Relaxed structures: Fm-3m Al(111) on Fm-3m Na2Se(111)

3 cells of Al(111) on 1 of Na2Se(111), with [11-2] along [10-1]; the film is strained by −2.2% and −2.2% in the plane and +1.9% along its normal. The learned potential PET-MAD placed the film on the substrate, for up to three pairs of terminations. DFT then relaxed up to 6 Å on each side of the interface, with the rest of the substrate held and the rest of the film rigid, and the same atoms of each slab alone.

The strained slab of Fm-3m Al(111) alone (Al18), relaxed in r2SCAN+rVV10:
18
Lattice="4.7628 0 0 -2.3814 4.1247 0 0 0 25.6" pbc="T T F"
Al 4.736 0.021 6.937
Al 2.353 1.396 6.935
Al -0.028 2.772 6.935
Al 1.568 0.018 9.291
Al 3.948 1.393 9.289
Al 1.565 2.767 9.29
Al 3.151 0.019 11.629
Al 0.77 1.394 11.629
Al 3.151 2.769 11.629
Al 4.739 0.019 13.97
Al 2.357 1.394 13.97
Al -0.024 2.769 13.97
Al 1.569 0.014 16.307
Al 3.95 1.389 16.307
Al 1.569 2.764 16.307
Al 3.157 0.01 18.665
Al 0.775 1.385 18.665
Al 3.157 2.76 18.665
